Relaxed crystal structures

Sr3Fe2O5Br2 (I4/mmm), relaxed in PBE:
{"group": "I4/mmm", "cell": {"a": 3.949, "c": 28.17}, "sites": [["Sr", "2a", 0, 0, 0], ["Sr", "4e", 0, 0, 0.134], ["Fe", "4e", 0, 0, 0.4332], ["O", "2b", 0, 0, 0.5], ["O", "8g", 0, 0.5, 0.0767], ["Br", "4e", 0, 0, 0.3137]]}

Co2(OH)3Br (R-3m), relaxed in PBE:
{"group": "R-3m", "cell": {"a": 7.088, "c": 14.388}, "sites": [["Co", "9e", 0.5, 0, 0], ["Co", "3b", 0, 0, 0.5], ["Br", "6c", 0, 0, 0.2086], ["O", "18h", 0.2076, 0.7924, 0.0648], ["H", "18h", 0.1367, 0.8633, 0.0959]]}

Mn2(OH)3Br (R-3m), relaxed in PBE:
{"group": "R-3m", "cell": {"a": 7.33, "c": 15.101}, "sites": [["Mn", "9e", 0.5, 0, 0], ["Mn", "3b", 0, 0, 0.5], ["Br", "6c", 0, 0, 0.2033], ["O", "18h", 0.2071, 0.7929, 0.065], ["H", "18h", 0.1372, 0.8628, 0.0921]]}

Mn4O3(OH)3Br2 (R3m), relaxed in PBE:
{"group": "R3m", "cell": {"a": 6.754, "c": 14.901}, "sites": [["Mn", "9b", 0.4895, 0.5105, 0], ["Mn", "3a", 0, 0, 0.4897], ["Br", "3a", 0, 0, 0.196], ["Br", "3a", 0, 0, 0.8016], ["O", "9b", 0.2053, 0.7947, 0.0537], ["O", "9b", 0.7947, 0.2053, 0.9421], ["H", "9b", 0.8739, 0.1261, 0.9203]]}

Mn2(OH)3Br (P1), relaxed in PBE:
{"group": "P1", "cell": {"a": 6.035, "b": 6.351, "c": 7.337, "alpha": 102.87, "beta": 96.1, "gamma": 92.39}, "sites": [["Mn", "1a", 0, 0, 0], ["Mn", "1a", 0.0624, 0.4393, 0.8128], ["Mn", "1a", 0.3251, 0.747, 0.2919], ["Mn", "1a", 0.5057, 0.3935, 0.5362], ["O", "1a", 0.0366, 0.7663, 0.7779], ["O", "1a", 0.3082, 0.2599, 0.6863], ["O", "1a", 0.3162, 0.5789, 0.0354], ["O", "1a", 0.4008, 0.693, 0.543], ["O", "1a", 0.8279, 0.3484, 0.5728], ["O", "1a", 0.8846, 0.2776, 0.9782], ["H", "1a", 0.2885, 0.7349, 0.6309], ["H", "1a", 0.3789, 0.159, 0.7521], ["H", "1a", 0.4515, 0.5094, 0.0031], ["H", "1a", 0.8702, 0.2152, 0.4937], ["H", "1a", 0.8707, 0.377, 0.0978], ["H", "1a", 0.9294, 0.7629, 0.6679], ["Br", "1a", 0.3966, 0.1279, 0.2017], ["Br", "1a", 0.8858, 0.8064, 0.2646]]}

Mn3(CO3)2Br2 (P-3), relaxed in PBE:
{"group": "P-3", "cell": {"a": 4.887, "c": 12.861}, "sites": [["Mn", "1a", 0, 0, 0], ["Mn", "2d", "1/3", "2/3", 0.1872], ["Br", "2d", "1/3", "2/3", 0.3662], ["C", "2d", "1/3", "2/3", 0.8986], ["O", "6g", 0.3952, 0.3203, 0.1013]]}

Mn3O4Br (P4/nmm), relaxed in PBE:
{"group": "P4/nmm", "origin": 2, "cell": {"a": 6.761, "c": 6.022}, "sites": [["Mn", "4d", 0, 0, 0], ["Mn", "2c", 0.25, 0.25, 0.2395], ["Br", "2c", 0.25, 0.25, 0.6665], ["O", "8i", 0.25, 0.5178, 0.1455]]}

NiMn2O4Br (P4/nmm), relaxed in PBE:
{"group": "P4/nmm", "origin": 2, "cell": {"a": 6.756, "c": 5.701}, "sites": [["Mn", "4d", 0, 0, 0], ["Ni", "2c", 0.25, 0.25, 0.2169], ["Br", "2c", 0.25, 0.25, 0.6528], ["O", "8i", 0.25, 0.5208, 0.1537]]}

Mn2FeO4Br (P4/nmm), relaxed in PBE:
{"group": "P4/nmm", "origin": 2, "cell": {"a": 6.771, "c": 5.978}, "sites": [["Mn", "4d", 0, 0, 0], ["Fe", "2c", 0.25, 0.25, 0.245], ["Br", "2c", 0.25, 0.25, 0.6578], ["O", "8i", 0.25, 0.5141, 0.1426]]}

Mn5O5(OH)3Br2 (Pm), relaxed in PBE:
{"group": "Pm", "cell": {"a": 6.687, "b": 6.616, "c": 6.016, "beta": 90.89}, "sites": [["Mn", "2c", 0.243, 0.2571, 0], ["Mn", "2c", 0.7443, 0.2612, -0.0136], ["Mn", "1a", -0.0078, 0, 0.2341], ["Br", "1a", -0.0097, 0, 0.6587], ["Br", "1b", 0.4811, 0.5, 0.2976], ["O", "1a", 0.2658, 0, 0.1417], ["O", "1a", 0.7241, 0, 0.1294], ["O", "2c", -0.0052, 0.273, 0.1457], ["O", "1b", 0.1817, 0.5, 0.8344], ["O", "1b", 0.7906, 0.5, 0.8428], ["O", "2c", 0.487, 0.227, 0.8346], ["H", "1b", 0.0296, 0.5, 0.8138], ["H", "2c", 0.4822, 0.3127, 0.7018]]}

Mn5O4(OH)4Br2 (Cm), relaxed in PBE:
{"group": "Cm", "cell": {"a": 9.58, "b": 9.554, "c": 6.046, "beta": 93}, "sites": [["Mn", "2a", 0, 0, 0], ["Mn", "2a", 0.2403, 0, 0.7597], ["Mn", "2a", 0.5242, 0, 0.972], ["Mn", "4b", 0.2528, 0.2451, 0.9978], ["O", "4b", 0.1083, 0.1344, 0.8522], ["O", "4b", 0.1144, 0.3406, 0.171], ["O", "4b", 0.3739, 0.1371, 0.8448], ["O", "4b", 0.4025, 0.3505, 0.1491], ["H", "4b", 0.1578, 0.3713, 0.3128], ["H", "4b", 0.4783, 0.2803, 0.1831], ["Br", "2a", 0.2354, 0, 0.334], ["Br", "2a", 0.7351, 0, 0.7003]]}

Ni2(OH)3Br (P21/m), relaxed in PBE:
{"group": "P2_1/m", "cell": {"a": 5.995, "b": 6.435, "c": 5.579, "beta": 91.75}, "sites": [["Ni", "2a", 0, 0, 0], ["Ni", "2e", 0.0085, 0.25, 0.5116], ["Br", "2e", 0.3145, 0.25, 0.1758], ["O", "2e", 0.1486, 0.75, 0.1606], ["O", "4f", 0.1475, 0.9869, 0.6754], ["H", "2e", 0.3103, 0.75, 0.1486], ["H", "4f", 0.3087, 0.9698, 0.6917]]}
